Relaxed structures from a DFT study of a Si dangling bond (backed by three C) near the interface of nitrided SiO2 on the polar faces of 4H-SiC

They can include metastable forms and reference structures, such as a clean host or a free molecule. Learned potentials proposed many of the starting structures, and made any amorphous part.

A reaction's end (C83FH3N13O62Si122, net moment 1 μB), relaxed in r2SCAN:
284
Lattice="11.0972 0 0 -0.4268 11.089 0 -0.4669 -0.38 26.8402" pbc="T T T"
C 7.985 0.7 0.543
C 2.027 2.057 0.712
C 3.286 7.287 0.694
C 0.208 7.946 0.685
C 10.129 2.938 0.795
C 6.341 6.514 0.754
N 5.004 1.376 0.923
C 1.215 5.056 0.863
N 8.374 8.784 0.886
N 5.405 9.564 0.866
N 2.449 10.248 0.941
N 10.543 10.969 0.896
N 7.094 3.606 0.97
N 4.192 4.283 0.972
N 9.249 5.822 1.005
Si 9.728 1.133 1.306
Si 6.68 1.9 1.349
Si 5.027 7.851 1.279
Si 1.993 8.549 1.331
Si 10.046 9.287 1.294
Si 7.103 10.006 1.252
Si 1.576 0.323 1.359
Si 3.757 2.586 1.361
Si 0.763 3.33 1.423
Si 8.776 4.133 1.429
Si 5.841 4.775 1.434
Si 2.944 5.513 1.425
Si 8.048 7.074 1.403
Si 4.138 10.756 1.36
Si -0.159 6.248 1.464
C 1.577 0.376 3.249
C 9.682 1.131 3.212
C 6.709 1.854 3.241
C 4.992 7.771 3.197
C 1.991 8.495 3.228
C 10.125 9.237 3.208
C 7.128 10.027 3.184
C 4.141 10.731 3.248
C 3.712 2.589 3.258
C 0.745 3.332 3.291
C 8.83 4.086 3.297
C 5.855 4.826 3.301
C 2.881 5.562 3.293
C -0.12 6.285 3.316
C 7.979 7.055 3.278
Si 8.836 10.485 3.844
Si 6.275 0.138 3.876
Si 3.286 0.867 3.89
Si 0.299 1.602 3.883
Si 8.406 2.351 3.887
Si 5.425 3.087 3.897
Si 2.452 3.826 3.911
Si 10.546 4.559 3.92
Si 7.556 5.326 3.92
Si 4.582 6.061 3.903
Si 1.59 6.784 3.906
Si 9.689 7.536 3.903
Si 6.698 8.295 3.858
Si 3.709 9.004 3.862
Si 0.72 9.736 3.872
C 6.274 0.135 5.779
C 3.288 0.871 5.785
C 0.298 1.605 5.776
C 8.41 2.349 5.782
C 5.431 3.091 5.787
C 2.446 3.832 5.795
C 10.547 4.566 5.8
C 7.556 5.322 5.801
C 4.579 6.061 5.791
C 1.586 6.788 5.797
C 9.687 7.535 5.791
C 6.693 8.28 5.768
C 3.709 9.002 5.771
C 0.725 9.734 5.771
C 8.834 10.478 5.752
Si 1.58 0.368 6.395
Si 9.688 1.108 6.391
Si 6.705 1.857 6.413
Si 3.726 2.598 6.409
Si 0.734 3.333 6.406
Si 8.832 4.082 6.404
Si 5.85 4.821 6.418
Si 2.874 5.561 6.412
Si -0.13 6.301 6.408
Si 7.977 7.048 6.414
Si 4.993 7.782 6.414
Si 2.006 8.511 6.418
Si 10.116 9.256 6.407
Si 7.127 9.996 6.402
Si 4.139 10.727 6.409
C 1.582 0.364 8.278
C 9.688 1.103 8.272
C 6.704 1.861 8.305
C 3.731 2.602 8.289
C 0.734 3.335 8.288
C 8.826 4.087 8.278
C 5.846 4.82 8.308
C 2.876 5.561 8.293
C -0.135 6.307 8.286
C 7.979 7.044 8.309
C 4.99 7.776 8.307
C 2.003 8.51 8.318
C 10.117 9.259 8.303
C 7.125 9.993 8.299
C 4.137 10.726 8.308
Si -0.118 -0.106 8.933
Si 7.984 0.627 8.932
Si 4.995 1.365 8.938
Si 2.032 2.078 8.887
Si 10.091 2.837 8.866
Si 7.129 3.591 8.934
Si 4.142 4.325 8.946
Si 1.161 5.093 8.889
Si 9.265 5.804 8.931
Si 6.27 6.545 8.941
Si 0.289 8.021 8.949
Si 8.41 8.771 8.938
Si 5.418 9.495 8.943
Si 3.285 7.278 8.953
Si 2.428 10.234 8.952
C 2.042 2.068 10.75
C 10.084 2.835 10.717
C -0.111 -0.098 10.84
C 7.986 0.632 10.833
C 4.99 1.366 10.835
C 7.135 3.597 10.83
C 1.162 5.105 10.752
C 9.268 5.801 10.837
C 6.272 6.544 10.838
C 8.412 8.778 10.834
C 5.411 9.485 10.845
C 4.144 4.328 10.857
C 3.276 7.27 10.862
C 0.276 8.017 10.859
C 2.421 10.229 10.865
Si 0.73 3.334 11.156
Si 9.707 1.143 11.44
Si 6.697 1.873 11.444
Si 8.863 4.062 11.441
Si 7.987 7.047 11.439
Si 1.588 0.394 11.505
Si 3.702 2.6 11.466
Si 5.862 4.821 11.481
Si 2.841 5.54 11.492
Si -0.123 6.276 11.491
Si 4.981 7.751 11.487
Si 1.98 8.496 11.488
Si 10.116 9.28 11.479
Si 7.117 9.999 11.455
Si 4.137 10.727 11.465
C 0.731 3.328 12.881
C 9.722 1.17 13.34
C 6.682 1.884 13.314
C 7.989 7.063 13.312
C 3.686 2.611 13.377
C 8.898 4.05 13.361
C 5.902 4.832 13.397
C 2.822 5.505 13.431
C -0.132 6.253 13.446
C 4.967 7.725 13.414
C 1.962 8.486 13.373
C 10.11 9.312 13.39
C 7.105 10.002 13.351
C 4.133 10.713 13.358
C 1.59 0.417 13.499
Si 0.356 1.838 13.906
Si 8.404 2.358 13.935
Si 2.21 3.737 13.897
Si -0.377 4.383 13.908
Si 7.659 5.329 13.934
Si 6.687 8.263 13.938
Si 3.677 8.984 13.93
Si 6.251 0.162 13.953
Si 3.332 0.889 14.017
Si 5.42 3.128 13.996
Si 9.675 7.585 13.965
Si 8.804 10.553 13.953
Si 4.549 5.962 14.06
Si 1.563 6.734 14.089
Si 0.714 9.745 14.078
C 0.733 3.3 15.203
O 7.96 5.446 15.546
F 6.655 8.243 15.54
O 3.641 0.972 15.643
O 8.39 2.191 15.577
O 3.472 8.938 15.551
O 8.556 10.741 15.588
N 6.303 0.421 15.694
O 4.543 5.681 15.7
N 9.514 7.771 15.676
N 5.375 3.11 15.758
N 0.73 9.433 15.828
N 1.63 6.799 15.869
Si 7.924 0.752 16.207
Si 5.059 1.472 16.305
H 0.718 3.274 16.292
Si 2.124 8.441 16.303
Si 8.993 6.317 16.439
Si 5.015 4.505 16.739
O 10.366 5.441 16.704
Si -0.628 8.777 16.71
Si 0.612 6.258 17.187
H 4.826 9.778 17.345
O 6.13 5.182 17.713
O 0.029 7.687 17.735
O 7.908 0.855 17.787
O 3.921 3.942 17.84
O 8.251 6.757 17.774
O 2.58 8.428 17.831
O 9.748 9.689 17.839
O 4.92 1.532 17.923
Si 6.892 6.347 18.532
O 1.165 5.66 18.613
O 5.992 7.681 18.712
O 0.325 0.633 18.805
Si 4.013 2.605 18.768
O 2.536 1.997 18.992
Si 10.032 10.477 19.218
Si 7.646 0.404 19.308
Si 2.487 8.854 19.373
O 2.114 10.427 19.409
O 6.07 10.351 19.415
Si 1.747 0.739 19.581
O 9.049 -0.182 19.812
Si 5.558 8.835 19.762
O 7.445 5.789 19.939
Si 0.692 6.38 20.031
O 3.966 8.76 20.003
O 7.427 1.766 20.146
O 10.15 6.226 20.126
O 1.447 7.837 20.104
O 4.651 2.833 20.226
O -0.362 9.802 20.554
Si 8.814 5.531 20.764
O 8.95 3.906 20.907
O 1.407 0.868 21.175
O 6.229 8.417 21.17
Si 7.935 2.722 21.364
O 1.2 5.648 21.391
Si 5.142 2.628 21.749
Si 0.212 10.666 21.827
O 6.562 3.391 21.932
O 5.443 1.08 22.151
O 8.571 6.175 22.217
O 7.591 10.419 22.157
O 8.663 1.829 22.508
Si 6.602 9.201 22.516
O 10.524 0.02 22.777
O 3.99 3.124 22.755
O 1.27 9.902 22.791
Si 8.971 0.316 23.001
Si 1.297 5.78 22.995
O 5.302 9.813 23.249
O 2.348 6.923 23.442
Si 5.278 0.243 23.528
Si 7.728 6.623 23.499
O 7.332 8.177 23.487
O 1.834 4.373 23.552
O 6.398 5.712 23.663
O -0.098 6.124 23.728
O 3.716 0.234 23.861
Si 3.188 3.662 24.039
Si 2.039 10.359 24.15
O 8.618 0.003 24.569
O 4.59 7.319 24.696
O 6.137 0.87 24.774
O 4.202 4.681 24.783
Si 5.299 5.864 24.827
O 8.636 6.528 24.812
Si 2.993 7.526 24.788
O 2.579 9.063 24.927
O 1.506 0.13 25.119
O 2.651 2.533 25.068
Si 10.128 6.047 25.09
O -0.053 2.155 25.204
O 8.27 2.363 25.345
Si 7.599 0.862 25.508
O 9.985 4.465 25.457
Si 1.425 1.651 25.675
Si 9.735 2.907 25.816
O 2.524 6.704 26.116
O -0.286 7.142 26.115
O 6.134 5.863 26.205
H 0.792 4.682 26.613

A reaction's end (C83FH2N13O62Si122), relaxed in r2SCAN:
283
Lattice="11.0972 0 0 -0.4268 11.089 0 -0.4669 -0.38 26.8402" pbc="T T T"
C 7.986 0.702 0.546
C 2.027 2.059 0.715
C 3.286 7.288 0.696
C 0.208 7.948 0.687
C 10.13 2.939 0.798
C 6.341 6.515 0.756
N 5.005 1.377 0.925
C 1.216 5.058 0.865
N 8.375 8.786 0.888
N 5.406 9.566 0.868
N 2.45 10.249 0.943
N 10.543 10.97 0.899
N 7.095 3.607 0.972
N 4.193 4.284 0.974
N 9.25 5.823 1.008
Si 9.729 1.135 1.309
Si 5.028 7.852 1.281
Si 1.994 8.55 1.333
Si 10.046 9.288 1.296
Si 7.104 10.007 1.255
Si 1.577 0.324 1.361
Si 6.681 1.902 1.352
Si 3.758 2.588 1.363
Si 0.764 3.331 1.426
Si 8.777 4.135 1.432
Si 5.842 4.776 1.437
Si 2.944 5.514 1.427
Si 8.049 7.075 1.405
Si 4.139 10.757 1.362
Si -0.158 6.249 1.467
C 9.684 1.133 3.214
C 6.71 1.856 3.244
C 4.994 7.772 3.199
C 1.992 8.496 3.231
C 10.126 9.238 3.211
C 7.129 10.028 3.186
C 1.578 0.378 3.251
C 3.713 2.591 3.26
C 0.746 3.333 3.293
C 8.831 4.087 3.3
C 5.856 4.827 3.303
C 2.882 5.563 3.295
C -0.119 6.287 3.318
C 7.98 7.056 3.28
C 4.142 10.733 3.25
Si 8.838 10.486 3.846
Si 6.277 0.139 3.879
Si 3.287 0.869 3.892
Si 0.3 1.604 3.886
Si 8.407 2.352 3.89
Si 5.426 3.089 3.9
Si 2.454 3.828 3.914
Si 10.547 4.56 3.923
Si 7.557 5.328 3.922
Si 4.583 6.062 3.905
Si 1.591 6.786 3.908
Si 9.69 7.538 3.906
Si 6.7 8.297 3.86
Si 3.71 9.005 3.864
Si 0.722 9.738 3.874
C 6.276 0.137 5.782
C 3.29 0.872 5.787
C 0.3 1.606 5.778
C 8.412 2.35 5.784
C 5.432 3.092 5.79
C 2.448 3.833 5.798
C 10.549 4.568 5.803
C 7.558 5.324 5.803
C 4.58 6.062 5.794
C 1.588 6.79 5.799
C 9.689 7.536 5.793
C 6.695 8.282 5.77
C 3.711 9.003 5.773
C 0.727 9.735 5.773
C 8.836 10.479 5.755
Si 1.582 0.37 6.398
Si 9.69 1.109 6.394
Si 6.707 1.859 6.416
Si 3.728 2.599 6.411
Si 0.736 3.334 6.408
Si 8.834 4.083 6.407
Si 5.852 4.823 6.421
Si 2.876 5.562 6.415
Si -0.128 6.303 6.411
Si 7.979 7.049 6.417
Si 4.995 7.783 6.416
Si 2.008 8.512 6.421
Si 10.118 9.257 6.41
Si 7.129 9.998 6.405
Si 4.141 10.728 6.411
C 1.585 0.365 8.28
C 9.69 1.105 8.275
C 6.707 1.862 8.307
C 3.733 2.603 8.291
C 0.736 3.337 8.29
C 8.828 4.089 8.281
C 5.848 4.821 8.311
C 2.878 5.562 8.296
C -0.133 6.309 8.289
C 7.982 7.045 8.312
C 4.993 7.778 8.31
C 2.006 8.512 8.321
C 10.12 9.261 8.306
C 7.128 9.994 8.301
C 4.14 10.727 8.31
Si -0.116 -0.105 8.935
Si 7.987 0.629 8.935
Si 4.998 1.367 8.94
Si 2.035 2.079 8.89
Si 10.094 2.838 8.869
Si 7.131 3.593 8.937
Si 4.145 4.327 8.949
Si 1.164 5.095 8.893
Si 9.268 5.806 8.934
Si 6.273 6.547 8.944
Si 8.413 8.773 8.941
Si 5.421 9.496 8.946
Si 3.288 7.28 8.956
Si 0.292 8.022 8.952
Si 2.43 10.236 8.955
C 10.087 2.837 10.72
C -0.108 -0.096 10.843
C 7.989 0.634 10.836
C 4.993 1.367 10.837
C 2.045 2.07 10.752
C 7.138 3.598 10.834
C 1.165 5.107 10.755
C 9.271 5.803 10.839
C 6.276 6.546 10.842
C 8.415 8.78 10.837
C 5.414 9.486 10.848
C 4.147 4.329 10.86
C 3.279 7.272 10.865
C 0.28 8.019 10.863
C 2.424 10.231 10.868
Si 0.732 3.335 11.159
Si 9.71 1.145 11.442
Si 6.7 1.874 11.447
Si 8.866 4.064 11.444
Si 7.99 7.049 11.442
Si 1.59 0.396 11.507
Si 3.705 2.601 11.468
Si 5.866 4.822 11.484
Si 2.845 5.542 11.495
Si -0.12 6.278 11.494
Si 4.985 7.753 11.491
Si 1.985 8.497 11.493
Si 10.12 9.282 11.482
Si 7.12 10 11.458
Si 4.14 10.728 11.467
C 0.734 3.33 12.884
C 9.725 1.172 13.341
C 6.685 1.884 13.317
C 7.993 7.065 13.315
C 3.689 2.613 13.378
C 8.901 4.052 13.364
C 5.905 4.833 13.401
C 2.825 5.506 13.434
C -0.128 6.255 13.45
C 4.971 7.726 13.419
C 1.969 8.488 13.378
C 10.114 9.314 13.393
C 7.109 10.003 13.354
C 4.137 10.715 13.359
C 1.593 0.418 13.5
Si 0.359 1.84 13.909
Si 8.407 2.36 13.936
Si 2.214 3.738 13.899
Si -0.374 4.385 13.911
Si 7.663 5.331 13.937
Si 6.691 8.265 13.942
Si 3.684 8.988 13.938
Si 6.254 0.161 13.958
Si 3.334 0.891 14.016
Si 5.423 3.129 14
Si 9.68 7.587 13.969
Si 8.807 10.554 13.956
Si 4.552 5.963 14.065
Si 1.568 6.736 14.092
Si 0.72 9.747 14.081
C 0.735 3.301 15.206
O 7.964 5.451 15.549
F 6.659 8.245 15.544
O 3.64 0.972 15.642
O 8.389 2.193 15.576
O 3.488 8.948 15.56
O 8.558 10.744 15.59
N 6.302 0.415 15.7
O 4.544 5.678 15.704
N 9.52 7.776 15.68
N 5.377 3.107 15.761
N 0.741 9.435 15.83
N 1.637 6.802 15.872
Si 7.924 0.755 16.206
Si 5.059 1.468 16.305
H 0.72 3.276 16.295
Si 2.138 8.444 16.305
Si 8.992 6.325 16.444
Si 5.014 4.501 16.742
O 10.366 5.449 16.711
Si -0.617 8.781 16.711
Si 0.617 6.262 17.189
O 6.13 5.178 17.715
O 0.038 7.692 17.737
O 7.918 0.869 17.785
O 3.92 3.936 17.843
O 8.241 6.768 17.774
O 2.598 8.43 17.833
O 9.764 9.697 17.837
O 4.907 1.52 17.922
Si 6.881 6.354 18.53
O 1.167 5.661 18.615
O 5.961 7.676 18.704
O 0.283 0.657 18.838
Si 3.999 2.595 18.765
O 2.517 1.996 18.981
Si 10.012 10.475 19.227
Si 7.623 0.386 19.29
O 6.028 10.343 19.34
Si 2.472 8.858 19.371
O 2.078 10.427 19.385
Si 1.724 0.745 19.582
O 9.005 -0.241 19.803
Si 5.539 8.837 19.752
O 7.434 5.807 19.942
Si 0.686 6.379 20.031
O 3.949 8.778 20.008
O 7.414 1.737 20.148
O 10.145 6.218 20.122
O 1.434 7.84 20.102
O 4.632 2.812 20.227
O -0.375 9.808 20.565
Si 8.806 5.523 20.755
O 8.931 3.895 20.875
O 1.416 0.865 21.183
O 6.229 8.445 21.154
Si 7.923 2.711 21.351
O 1.196 5.651 21.393
Si 5.132 2.617 21.748
Si 0.209 10.67 21.835
O 6.552 3.384 21.918
O 5.439 1.071 22.156
O 8.574 6.144 22.221
O 7.591 10.427 22.166
O 8.658 1.836 22.505
Si 6.604 9.205 22.512
O 10.525 0.035 22.782
O 3.987 3.118 22.758
O 1.264 9.9 22.798
Si 8.97 0.326 23.006
Si 1.295 5.781 22.996
O 5.307 9.808 23.259
O 2.349 6.921 23.443
Si 5.278 0.238 23.535
Si 7.729 6.612 23.494
O 7.338 8.166 23.464
O 1.832 4.372 23.55
O 6.396 5.707 23.664
O -0.097 6.127 23.731
O 3.717 0.227 23.869
Si 3.185 3.661 24.04
Si 2.036 10.356 24.157
O 8.62 0.009 24.574
O 4.59 7.318 24.697
O 6.137 0.87 24.778
O 4.199 4.681 24.783
Si 5.297 5.862 24.829
O 8.635 6.529 24.811
Si 2.992 7.523 24.79
O 2.574 9.059 24.932
O 1.504 0.129 25.124
O 2.648 2.533 25.07
Si 10.127 6.049 25.093
O -0.055 2.156 25.207
O 8.268 2.367 25.348
Si 7.598 0.866 25.513
O 9.985 4.466 25.459
Si 1.423 1.651 25.679
Si 9.734 2.909 25.819
O 2.526 6.701 26.119
O -0.288 7.144 26.117
O 6.133 5.862 26.207
H 0.794 4.684 26.615

A reaction's end (C83FH3N13O62Si122, net moment 1 μB), relaxed in HSE06:
284
Lattice="11.0972 0 0 -0.4268 11.089 0 -0.4669 -0.38 26.8402" pbc="T T T"
C 7.994 0.703 0.563
C 2.037 2.061 0.73
C 3.293 7.292 0.704
C 0.209 7.944 0.689
C 10.137 2.939 0.82
C 6.342 6.518 0.763
N 5.012 1.378 0.948
C 1.221 5.059 0.884
N 8.379 8.787 0.908
N 5.411 9.567 0.89
N 10.55 10.97 0.918
N 7.101 3.608 0.993
N 4.2 4.285 0.995
N 9.253 5.824 1.027
N 2.456 10.249 0.962
Si 9.736 1.134 1.328
Si 5.032 7.855 1.303
Si 1.997 8.55 1.346
Si 10.051 9.287 1.312
Si 7.109 10.008 1.275
Si 1.583 0.324 1.377
Si 6.687 1.903 1.371
Si 3.766 2.589 1.384
Si 0.772 3.332 1.443
Si 2.952 5.517 1.443
Si 8.051 7.077 1.419
Si 4.145 10.759 1.384
Si 8.781 4.136 1.451
Si 5.848 4.778 1.454
Si -0.156 6.249 1.482
C 9.689 1.134 3.228
C 4.997 7.775 3.213
C 1.996 8.497 3.24
C 10.131 9.239 3.222
C 7.134 10.031 3.199
C 1.583 0.38 3.263
C 6.715 1.857 3.258
C 3.718 2.592 3.275
C 0.752 3.334 3.307
C 8.836 4.088 3.314
C 5.861 4.83 3.317
C 2.888 5.566 3.308
C -0.115 6.289 3.331
C 7.982 7.058 3.291
C 4.146 10.734 3.267
Si 6.281 0.141 3.891
Si 3.292 0.871 3.904
Si 0.305 1.605 3.896
Si 8.412 2.353 3.901
Si 5.432 3.091 3.91
Si 2.459 3.831 3.924
Si 10.553 4.562 3.932
Si 7.561 5.33 3.933
Si 4.588 6.065 3.917
Si 1.595 6.788 3.918
Si 9.693 7.539 3.915
Si 6.703 8.3 3.871
Si 3.713 9.007 3.875
Si 0.726 9.739 3.883
Si 8.843 10.487 3.856
C 6.28 0.139 5.788
C 3.294 0.875 5.795
C 0.305 1.608 5.784
C 8.416 2.351 5.79
C 5.437 3.095 5.795
C 2.452 3.836 5.804
C 10.553 4.57 5.808
C 7.561 5.326 5.81
C 4.585 6.065 5.8
C 1.592 6.792 5.804
C 9.691 7.539 5.798
C 6.699 8.284 5.776
C 3.714 9.005 5.779
C 0.731 9.737 5.778
C 8.84 10.481 5.759
Si 1.585 0.371 6.401
Si 9.694 1.111 6.396
Si 6.711 1.861 6.419
Si 3.732 2.602 6.414
Si 0.74 3.337 6.411
Si 8.837 4.085 6.407
Si 5.856 4.825 6.424
Si 2.88 5.565 6.418
Si -0.124 6.306 6.411
Si 7.982 7.052 6.421
Si 4.998 7.786 6.421
Si 2.011 8.515 6.425
Si 10.121 9.26 6.413
Si 7.133 10 6.409
Si 4.145 10.73 6.416
C 1.588 0.367 8.279
C 9.694 1.106 8.272
C 6.709 1.865 8.306
C 3.737 2.606 8.291
C 0.74 3.34 8.29
C 8.83 4.091 8.277
C 5.851 4.824 8.31
C 2.882 5.565 8.294
C -0.129 6.312 8.285
C 7.985 7.048 8.312
C 4.996 7.781 8.31
C 2.009 8.514 8.321
C 10.123 9.263 8.305
C 7.13 9.997 8.301
C 4.143 10.729 8.311
Si -0.113 -0.102 8.932
Si 7.99 0.633 8.93
Si 5 1.369 8.937
Si 2.038 2.081 8.884
Si 10.096 2.841 8.861
Si 7.134 3.596 8.933
Si 4.148 4.33 8.947
Si 1.168 5.1 8.887
Si 9.273 5.806 8.927
Si 6.275 6.549 8.942
Si 0.295 8.025 8.949
Si 8.416 8.776 8.937
Si 5.424 9.498 8.945
Si 3.291 7.282 8.954
Si 2.433 10.238 8.953
C 2.048 2.071 10.743
C 10.088 2.841 10.708
C 1.169 5.113 10.747
C -0.107 -0.092 10.835
C 7.991 0.639 10.823
C 4.994 1.369 10.83
C 7.141 3.603 10.825
C 9.277 5.802 10.824
C 6.279 6.548 10.836
C 8.418 8.784 10.828
C 5.417 9.488 10.845
C 4.149 4.333 10.854
C 3.282 7.274 10.857
C 0.282 8.021 10.856
C 2.425 10.232 10.863
Si 0.735 3.339 11.137
Si 9.711 1.151 11.428
Si 6.703 1.878 11.434
Si 8.868 4.067 11.432
Si 7.996 7.051 11.422
Si 7.123 10.005 11.449
Si 1.591 0.399 11.498
Si 3.706 2.604 11.457
Si 5.868 4.826 11.475
Si 2.847 5.545 11.487
Si -0.119 6.28 11.482
Si 4.991 7.755 11.489
Si 1.988 8.498 11.482
Si 10.121 9.286 11.47
Si 4.142 10.729 11.458
C 0.736 3.335 12.861
C 9.729 1.183 13.321
C 6.684 1.892 13.299
C 8.015 7.054 13.281
C 7.117 10.025 13.334
C 4.137 10.714 13.347
C 3.687 2.617 13.363
C 8.903 4.053 13.352
C 5.907 4.837 13.39
C 2.825 5.507 13.425
C -0.129 6.257 13.438
C 4.964 7.721 13.41
C 1.969 8.486 13.367
C 10.115 9.32 13.379
C 1.591 0.423 13.484
Si 6.255 0.17 13.938
Si 0.357 1.847 13.883
Si 8.405 2.36 13.924
Si 2.211 3.741 13.877
Si -0.375 4.387 13.886
Si 7.667 5.336 13.915
Si 9.681 7.591 13.947
Si 6.71 8.264 13.93
Si 3.685 8.985 13.926
Si 8.811 10.57 13.937
Si 3.335 0.893 13.996
Si 5.421 3.131 13.981
Si 4.552 5.964 14.053
Si 1.564 6.734 14.079
Si 0.723 9.748 14.058
C 0.731 3.31 15.175
O 7.954 5.467 15.531
O 3.485 8.927 15.547
O 3.634 0.972 15.619
O 8.379 2.193 15.561
O 8.589 10.782 15.564
N 6.296 0.435 15.669
N 5.36 3.107 15.741
O 4.543 5.676 15.694
N 9.502 7.799 15.666
N 0.748 9.433 15.804
N 1.61 6.794 15.861
Si 7.917 0.749 16.189
Si 5.051 1.469 16.279
H 0.714 3.281 16.263
Si 2.132 8.432 16.286
Si 8.959 6.355 16.426
Si 4.997 4.487 16.723
Si -0.603 8.798 16.686
O 10.307 5.476 16.757
F 6.863 9.196 16.92
H 7.425 8.481 17.13
Si 0.59 6.271 17.184
O 6.121 5.148 17.701
O 8.09 6.899 17.676
O 0.024 7.704 17.72
O 7.883 0.873 17.77
O 3.913 3.929 17.836
O 2.584 8.425 17.816
O 9.802 9.72 17.816
O 4.891 1.517 17.895
Si 6.83 6.322 18.538
O 1.154 5.667 18.602
Si 3.986 2.58 18.746
O 5.869 7.585 18.821
O 0.236 0.699 18.86
O 2.499 1.992 18.951
Si 10 10.487 19.221
Si 7.593 0.353 19.262
Si 2.434 8.868 19.346
O 2.015 10.427 19.335
O 5.991 10.324 19.367
Si 1.695 0.757 19.565
Si 5.485 8.829 19.791
O 8.537 10.782 19.757
O 7.501 5.747 19.871
Si 0.688 6.375 20.026
O 3.894 8.808 20.017
O 7.419 1.699 20.14
O 10.153 6.189 20.123
O 1.402 7.847 20.08
O 4.607 2.77 20.218
O -0.389 9.844 20.57
Si 8.827 5.477 20.75
O 8.944 3.853 20.874
O 1.427 0.879 21.171
O 6.164 8.457 21.199
Si 7.914 2.68 21.334
O 1.206 5.668 21.392
Si 5.126 2.603 21.736
Si 0.209 10.7 21.835
O 6.544 3.378 21.868
O 5.448 1.074 22.182
O 8.55 6.109 22.2
O 7.634 10.389 22.171
O 8.622 1.818 22.509
Si 6.615 9.203 22.538
O 10.531 0.076 22.785
O 3.996 3.12 22.752
O 1.261 9.934 22.802
Si 8.97 0.321 23.014
Si 1.3 5.777 22.997
O 5.357 9.833 23.321
O 1.845 4.366 23.527
Si 7.733 6.585 23.488
O 2.341 6.917 23.46
O 7.349 8.137 23.455
Si 5.295 0.253 23.568
O 6.401 5.689 23.684
O -0.089 6.107 23.744
O 3.733 0.221 23.886
Si 3.192 3.66 24.033
Si 2.04 10.365 24.162
O 8.61 0.01 24.578
O 4.588 7.313 24.678
O 6.141 0.899 24.809
O 4.198 4.681 24.78
Si 5.294 5.861 24.836
O 8.649 6.509 24.796
Si 2.995 7.526 24.796
O 2.566 9.057 24.924
O 1.52 0.139 25.137
O 2.651 2.541 25.069
Si 10.136 6.042 25.105
O -0.041 2.163 25.232
O 8.289 2.365 25.368
Si 7.607 0.872 25.531
O 9.997 4.467 25.49
Si 1.436 1.658 25.694
Si 9.748 2.91 25.845
O 2.55 6.721 26.14
O -0.296 7.14 26.136
O 6.106 5.876 26.223
H 0.794 4.684 26.635
